Relaxed structures from a DFT study of Ag substituting for Ni at the Σ5 (310)[001] symmetric tilt grain boundary in CsCl-type NiAl

They can include metastable forms and reference structures, such as a clean host or a free molecule. Learned potentials proposed many of the starting structures, and made any amorphous part.

A bicrystal and its third vector (AgAl84Ni83), relaxed in r2SCAN:
168
Lattice="8.5913 0 0 0 9.056 0 0 0 26.2173" pbc="T T T"
Ni 0.002 1.01 0
Ni 2.866 1.009 0
Ni 5.729 1.009 0
Al 1.434 5.39 0
Al 4.298 5.389 0
Al 7.161 5.39 0
Ni 0.002 7.187 1.181
Ni 2.866 7.188 1.181
Ni 5.73 7.188 1.181
Al 1.434 2.706 1.273
Al 4.298 2.707 1.273
Al 7.161 2.706 1.273
Al 1.434 9.049 1.848
Al 4.298 9.049 1.849
Al 7.162 9.049 1.848
Ni 0.002 4.566 2.005
Ni 2.865 4.566 2.007
Ni 5.73 4.566 2.007
Al 1.434 6.332 2.916
Al 4.298 6.332 2.915
Al 7.162 6.332 2.916
Ni 0.002 1.759 2.96
Ni 2.865 1.759 2.961
Ni 5.73 1.759 2.961
Ni 0.002 8.164 3.733
Ni 2.865 8.166 3.734
Ni 5.73 8.166 3.734
Al 1.433 3.614 3.848
Al 4.298 3.614 3.848
Al 7.162 3.614 3.848
Al 1.431 0.882 4.732
Al 4.297 0.883 4.731
Al 7.163 0.883 4.732
Ni 0.002 5.43 4.733
Ni 2.865 5.429 4.731
Ni 5.731 5.429 4.731
Al 1.432 7.257 5.59
Al 4.298 7.256 5.588
Al 7.163 7.257 5.59
Ni 0.002 2.691 5.673
Ni 2.862 2.691 5.67
Ni 5.733 2.691 5.67
Al 1.433 4.516 6.542
Al 4.297 4.517 6.54
Al 7.161 4.516 6.542
Ni 0.002 9.048 6.535
Ni 2.863 9.047 6.524
Ni 5.732 9.047 6.524
Ni 0.002 6.345 7.403
Ni 2.864 6.346 7.398
Ni 5.731 6.346 7.398
Al 1.434 1.784 7.477
Al 4.297 1.789 7.462
Al 7.161 1.784 7.477
Al 1.434 8.155 8.335
Al 4.297 8.156 8.321
Al 7.161 8.155 8.335
Ni 0.001 3.608 8.356
Ni 2.864 3.603 8.355
Ni 5.73 3.603 8.356
Al 1.436 5.421 9.235
Al 4.297 5.417 9.23
Al 7.158 5.421 9.235
Ni 0.001 0.89 9.318
Ni 2.892 0.895 9.307
Ni 5.702 0.894 9.307
Ni 0.002 7.26 10.121
Ni 2.885 7.271 10.096
Ni 5.709 7.271 10.096
Al 1.432 2.712 10.174
Al 4.297 2.7 10.172
Al 7.161 2.712 10.174
Al 1.492 0.014 11.101
Al 7.102 0.014 11.102
Ni 0.001 4.489 11.102
Ni 2.881 4.456 11.083
Ni 5.713 4.456 11.083
Al 4.297 9.044 11.226
Al 1.483 6.316 11.814
Al 4.297 6.339 11.828
Al 7.111 6.316 11.815
Ni 0.001 1.842 11.907
Ni 2.868 1.847 11.923
Ni 5.725 1.847 11.923
Al 1.432 3.643 13.11
Al 7.163 3.643 13.11
Al 4.298 3.655 13.11
Ni 2.881 8.051 13.109
Ni 5.714 8.051 13.109
Ag 0.002 8.284 13.11
Ni 0.003 1.842 14.315
Ni 2.87 1.846 14.299
Ni 5.727 1.846 14.299
Al 1.484 6.315 14.405
Al 4.298 6.338 14.392
Al 7.112 6.315 14.406
Al 4.298 9.042 14.994
Al 1.493 0.013 15.119
Al 7.103 0.013 15.119
Ni 0.002 4.488 15.119
Ni 2.882 4.455 15.137
Ni 5.714 4.455 15.137
Al 1.434 2.711 16.047
Al 4.298 2.699 16.048
Al 7.163 2.711 16.047
Ni 0.002 7.257 16.1
Ni 2.886 7.268 16.125
Ni 5.71 7.268 16.126
Ni 0.003 0.889 16.903
Ni 2.893 0.893 16.913
Ni 5.703 0.893 16.914
Al 1.437 5.42 16.986
Al 4.298 5.416 16.99
Al 7.159 5.42 16.986
Ni 0.003 3.607 17.864
Ni 2.866 3.603 17.865
Ni 5.731 3.603 17.865
Al 1.434 8.154 17.885
Al 4.298 8.155 17.899
Al 7.162 8.154 17.885
Al 1.435 1.784 18.742
Al 7.161 1.784 18.743
Al 4.298 1.788 18.757
Ni 0.002 6.344 18.817
Ni 2.864 6.344 18.822
Ni 5.732 6.344 18.822
Al 1.434 4.516 19.678
Al 4.298 4.516 19.679
Al 7.162 4.516 19.678
Ni 0.002 9.047 19.684
Ni 2.863 9.046 19.695
Ni 5.732 9.046 19.695
Ni 0.002 2.691 20.545
Ni 2.863 2.691 20.548
Ni 5.733 2.691 20.548
Al 1.433 7.256 20.628
Al 4.298 7.255 20.63
Al 7.163 7.256 20.628
Al 1.432 0.883 21.487
Al 4.298 0.884 21.488
Al 7.164 0.883 21.487
Ni 0.002 5.43 21.484
Ni 2.865 5.429 21.487
Ni 5.731 5.429 21.487
Al 1.433 3.615 22.37
Al 4.298 3.614 22.37
Al 7.163 3.615 22.37
Ni 0.002 8.165 22.484
Ni 2.865 8.166 22.483
Ni 5.73 8.166 22.483
Ni 0.002 1.76 23.256
Ni 2.865 1.76 23.256
Ni 5.73 1.76 23.256
Al 1.434 6.332 23.302
Al 4.298 6.332 23.302
Al 7.162 6.332 23.302
Ni 0.002 4.566 24.213
Ni 2.865 4.566 24.211
Ni 5.73 4.566 24.211
Al 1.434 9.049 24.369
Al 4.298 9.049 24.369
Al 7.162 9.049 24.369
Al 1.434 2.706 24.945
Al 4.298 2.707 24.945
Al 7.161 2.706 24.945
Ni 0.002 7.187 25.037
Ni 2.866 7.188 25.037
Ni 5.73 7.188 25.037

A bicrystal and its third vector (AgAl28Ni27), relaxed in r2SCAN:
{"group": "Pmm2", "cell": {"a": 2.864, "b": 26.362, "c": 9.056}, "sites": [["Ag", "1b", 0, 0.5, 0.0803], ["Al", "1c", 0.5, 0, 0.4035], ["Al", "1d", 0.5, 0.5, 0.5973], ["Al", "2h", 0.5, 0.0482, 0.7001], ["Al", "2h", 0.5, 0.0702, 0.9999], ["Al", "2h", 0.5, 0.1107, 0.3], ["Al", "2h", 0.5, 0.1456, 0.5995], ["Al", "2h", 0.5, 0.1792, 0.9016], ["Al", "2h", 0.5, 0.2123, 0.1987], ["Al", "2h", 0.5, 0.2483, 0.5009], ["Al", "2h", 0.5, 0.2824, 0.8009], ["Al", "2h", 0.5, 0.3158, 0.0997], ["Al", "2h", 0.5, 0.351, 0.4022], ["Al", "2h", 0.5, 0.3864, 0.7004], ["Al", "2h", 0.5, 0.4179, 0.9955], ["Al", "2h", 0.5, 0.4499, 0.3059], ["Ni", "1a", 0, 0, 0.8875], ["Ni", "2g", 0, 0.0449, 0.2052], ["Ni", "2g", 0, 0.0759, 0.4946], ["Ni", "2g", 0, 0.1121, 0.8047], ["Ni", "2g", 0, 0.1419, 0.0978], ["Ni", "2g", 0, 0.1797, 0.3999], ["Ni", "2g", 0, 0.2144, 0.7012], ["Ni", "2g", 0, 0.2471, 0.0007], ["Ni", "2g", 0, 0.2813, 0.3002], ["Ni", "2g", 0, 0.3173, 0.6013], ["Ni", "2g", 0, 0.3511, 0.8972], ["Ni", "2g", 0, 0.3839, 0.1995], ["Ni", "2g", 0, 0.422, 0.509], ["Ni", "2g", 0, 0.4535, 0.7959]]}
